Relaxed structures from a DFT study of interstitial H in ZrO2 (P21/c)

They can include metastable forms, forms that only their symmetry keeps from distorting, and reference structures, such as a clean host or a free molecule. Many lattices were held, and may come from another functional. Learned potentials proposed many of the starting structures, and made any amorphous part.

A supercell with the defect (1 H, 48 O and 24 Zr atoms, charge +1), relaxed in r2SCAN:
73
Lattice="-6.0151 5.2249 5.2704 -6.0151 -5.2249 5.2704 3.43 0 10.5114" pbc="T T T"
O -3.508 0.796 3.511
Zr -1.696 -0.125 3.696
Zr -4.678 2.388 4.169
O -2.875 -1.903 4.288
O -1.09 1.297 5.141
O -5.763 -1.282 5.373
O -0.678 -1.253 5.366
O -5.763 3.95 5.374
O -3.955 -3.457 6.068
O -3.942 1.769 6.099
Zr -2.182 -2.426 6.422
Zr -2.192 2.833 6.365
Zr -5.112 0.223 6.791
Zr 0.039 0.22 6.78
O -3.36 -0.857 7.001
O -6.687 -3.875 7.793
O -1.537 1.342 7.767
O -6.705 1.362 7.8
O -1.056 -1.354 8.012
O -6.206 -1.337 8.008
O -6.186 3.888 8.015
O -4.361 -4.355 8.713
O -9.515 0.911 8.732
O -4.365 0.858 8.705
O 0.775 0.854 8.71
Zr 2.498 -0.254 8.976
Zr -7.779 -0.229 9.009
Zr -2.614 -0.203 8.985
H -8.514 2.547 9.097
Zr -5.52 -2.809 9.426
Zr -5.528 2.393 9.429
O -8.954 -1.759 9.699
O -3.788 -1.742 9.687
O -3.805 3.477 9.705
O -7.143 1.285 10.417
O -1.967 1.264 10.401
O -6.631 -1.254 10.639
O -1.476 -1.266 10.639
O -4.79 -3.476 11.344
O -4.8 1.745 11.342
O 0.34 1.761 11.368
Zr -3.06 -2.391 11.617
Zr -3.047 2.823 11.626
Zr -0.812 0.199 12.049
Zr -11.104 0.21 12.065
Zr -5.969 0.213 12.058
O -9.375 -0.851 12.336
O -4.238 -0.863 12.329
O 0.947 -0.845 12.31
O -4.254 4.34 12.33
O -2.381 1.334 13.04
O -2.429 -3.898 13.051
O -7.554 1.342 13.059
O -1.923 -1.37 13.265
O -7.064 -1.348 13.279
O -1.916 3.875 13.264
O -5.23 0.86 13.981
Zr -3.495 -0.209 14.249
Zr -8.64 -0.224 14.275
Zr -1.415 -2.88 14.678
Zr -6.406 -2.832 14.688
Zr -6.409 2.387 14.704
O -4.658 -1.757 14.968
O -4.669 3.455 14.961
O -2.877 -3.984 15.681
O -7.985 1.264 15.691
O -2.827 1.258 15.672
O -7.496 -1.268 15.909
O -5.657 1.752 16.62
Zr -3.945 -2.379 16.894
Zr -3.904 2.834 16.872
Zr -6.841 0.222 17.322
O -5.107 -0.855 17.603

A supercell with the defect (1 H, 48 O and 24 Zr atoms, charge +1), relaxed in HSE06:
73
Lattice="-6.0151 5.2249 5.2704 -6.0151 -5.2249 5.2704 3.43 0 10.5114" pbc="T T T"
O -3.493 0.821 3.484
Zr -1.694 -0.125 3.689
Zr -4.676 2.386 4.17
O -2.882 -1.89 4.306
O -1.079 1.299 5.131
O -5.774 -1.287 5.379
O -0.69 -1.251 5.375
O -5.775 3.947 5.381
O -3.943 -3.476 6.05
O -3.929 1.746 6.077
Zr -2.182 -2.425 6.424
Zr -2.197 2.836 6.363
Zr -5.109 0.224 6.793
Zr 0.042 0.222 6.78
O -3.371 -0.879 7.024
O -6.678 -3.879 7.785
O -1.527 1.339 7.759
O -6.69 1.359 7.79
O -1.068 -1.355 8.02
O -6.219 -1.337 8.015
O -6.196 3.89 8.022
O -4.349 -4.335 8.692
O -9.5 0.932 8.71
O -4.352 0.876 8.685
O 0.787 0.874 8.689
Zr 2.493 -0.254 8.974
Zr -7.782 -0.23 9.007
Zr -2.617 -0.207 8.984
H -8.521 2.564 9.114
Zr -5.517 -2.812 9.427
Zr -5.522 2.39 9.429
O -8.967 -1.737 9.722
O -3.801 -1.722 9.709
O -3.818 3.497 9.727
O -7.132 1.29 10.409
O -1.956 1.265 10.392
O -6.643 -1.254 10.647
O -1.488 -1.268 10.647
O -4.779 -3.495 11.323
O -4.789 1.726 11.322
O 0.351 1.742 11.344
Zr -3.064 -2.388 11.615
Zr -3.052 2.826 11.627
Zr -0.808 0.202 12.05
Zr -11.099 0.212 12.065
Zr -5.964 0.215 12.059
O -4.25 -0.883 12.35
O 0.936 -0.865 12.329
O -9.389 -0.873 12.36
O -4.267 4.322 12.351
O -2.415 -3.899 13.045
O -2.37 1.332 13.033
O -7.542 1.339 13.051
O -1.935 -1.369 13.273
O -7.077 -1.347 13.287
O -1.929 3.875 13.271
O -5.217 0.879 13.959
Zr -3.498 -0.212 14.248
Zr -8.644 -0.226 14.276
Zr -1.41 -2.884 14.677
Zr -6.404 -2.835 14.688
Zr -6.405 2.383 14.707
O -4.673 -1.736 14.989
O -4.681 3.475 14.982
O -2.864 -3.982 15.672
O -7.973 1.266 15.684
O -2.814 1.258 15.664
O -7.509 -1.269 15.917
O -5.644 1.729 16.597
Zr -3.951 -2.376 16.89
Zr -3.907 2.836 16.87
Zr -6.837 0.224 17.324
O -5.121 -0.876 17.625

A supercell with the defect (1 H, 48 O and 24 Zr atoms, charge +1), relaxed in PBEsol:
73
Lattice="-6.0151 5.2249 5.2704 -6.0151 -5.2249 5.2704 3.43 0 10.5114" pbc="T T T"
O -3.498 0.807 3.498
Zr -1.693 -0.136 3.695
Zr -4.68 2.382 4.169
O -2.877 -1.903 4.299
O -1.088 1.296 5.139
O -5.767 -1.282 5.374
O -0.681 -1.252 5.369
O -5.766 3.95 5.375
O -3.95 -3.465 6.059
O -3.933 1.758 6.087
Zr -2.181 -2.418 6.422
Zr -2.19 2.84 6.364
Zr -5.113 0.23 6.792
Zr 0.037 0.227 6.781
O -3.369 -0.867 7.016
O -6.684 -3.877 7.792
O -1.535 1.342 7.766
O -6.697 1.361 7.797
O -1.059 -1.353 8.014
O -6.21 -1.339 8.008
O -6.187 3.887 8.017
O -4.352 -4.347 8.704
O -9.499 0.934 8.72
O -4.356 0.867 8.696
O 0.784 0.863 8.7
Zr 2.5 -0.261 8.975
Zr -7.776 -0.235 9.007
Zr -2.613 -0.21 8.985
H -8.537 2.509 9.113
Zr -5.522 -2.818 9.426
Zr -5.527 2.387 9.43
O -8.963 -1.747 9.709
O -3.798 -1.733 9.698
O -3.811 3.486 9.714
O -7.139 1.286 10.415
O -1.963 1.264 10.4
O -6.634 -1.253 10.64
O -1.48 -1.265 10.64
O -4.784 -3.483 11.335
O -4.792 1.739 11.334
O 0.348 1.753 11.356
Zr -3.06 -2.382 11.615
Zr -3.044 2.832 11.627
Zr -0.813 0.207 12.05
Zr -11.105 0.218 12.065
Zr -5.971 0.222 12.056
O -9.383 -0.861 12.347
O -4.246 -0.87 12.337
O 0.939 -0.854 12.319
O -4.262 4.332 12.339
O -2.425 -3.897 13.049
O -2.377 1.336 13.039
O -7.551 1.342 13.057
O -1.928 -1.367 13.265
O -7.067 -1.348 13.279
O -1.918 3.876 13.265
O -5.223 0.869 13.97
Zr -3.496 -0.214 14.248
Zr -8.636 -0.231 14.275
Zr -1.421 -2.88 14.677
Zr -6.408 -2.839 14.687
Zr -6.41 2.381 14.704
O -4.666 -1.748 14.977
O -4.676 3.463 14.971
O -2.876 -3.986 15.679
O -7.981 1.265 15.689
O -2.823 1.258 15.67
O -7.497 -1.266 15.909
O -5.648 1.743 16.608
Zr -3.944 -2.373 16.893
Zr -3.901 2.841 16.874
Zr -6.842 0.233 17.321
O -5.116 -0.864 17.614

A supercell with the defect (1 H, 48 O and 24 Zr atoms, charge +1), relaxed in RPBE:
73
Lattice="-6.0151 5.2249 5.2704 -6.0151 -5.2249 5.2704 3.43 0 10.5114" pbc="T T T"
O -3.527 0.762 3.543
Zr -1.696 -0.127 3.695
Zr -4.681 2.385 4.169
O -2.865 -1.923 4.259
O -1.102 1.292 5.148
O -5.753 -1.277 5.368
O -0.667 -1.252 5.358
O -5.749 3.955 5.367
O -3.97 -3.428 6.095
O -3.961 1.799 6.129
Zr -2.179 -2.42 6.421
Zr -2.19 2.835 6.365
Zr -5.112 0.225 6.793
Zr 0.037 0.222 6.78
O -3.343 -0.829 6.975
O -6.697 -3.868 7.799
O -1.55 1.346 7.774
O -6.718 1.366 7.808
O -1.042 -1.356 8.005
O -6.195 -1.34 8.002
O -6.175 3.884 8.008
O -4.381 -4.387 8.743
O -4.383 0.828 8.735
O 0.755 0.823 8.741
O -9.536 0.878 8.763
Zr 2.501 -0.255 8.976
Zr -7.777 -0.233 9.008
Zr -2.61 -0.205 8.985
H -8.496 2.512 9.088
Zr -5.523 -2.812 9.426
Zr -5.53 2.391 9.43
O -8.934 -1.793 9.666
O -3.769 -1.772 9.658
O -3.785 3.446 9.674
O -7.155 1.279 10.424
O -1.98 1.26 10.409
O -6.619 -1.251 10.633
O -1.464 -1.261 10.631
O -4.811 -3.444 11.374
O -4.821 1.778 11.374
O 0.32 1.793 11.399
Zr -3.059 -2.386 11.616
Zr -3.044 2.825 11.627
Zr -11.105 0.215 12.064
Zr -5.973 0.217 12.059
Zr -0.815 0.202 12.05
O -9.355 -0.819 12.304
O -4.219 -0.83 12.299
O 0.966 -0.81 12.276
O -4.235 4.372 12.299
O -2.393 1.339 13.049
O -2.444 -3.894 13.055
O -7.566 1.348 13.068
O -7.053 -1.352 13.273
O -1.911 -1.373 13.257
O -1.903 3.872 13.257
O -5.251 0.827 14.014
Zr -8.637 -0.226 14.275
Zr -3.493 -0.211 14.25
Zr -1.419 -2.881 14.678
Zr -6.409 -2.834 14.689
Zr -6.411 2.385 14.706
O -4.639 -1.79 14.938
O -4.646 3.421 14.929
O -2.888 -3.988 15.688
O -7.997 1.261 15.697
O -2.839 1.254 15.68
O -7.483 -1.263 15.902
O -5.677 1.787 16.652
Zr -3.943 -2.375 16.893
Zr -3.9 2.838 16.872
Zr -6.844 0.226 17.322
O -5.087 -0.822 17.571
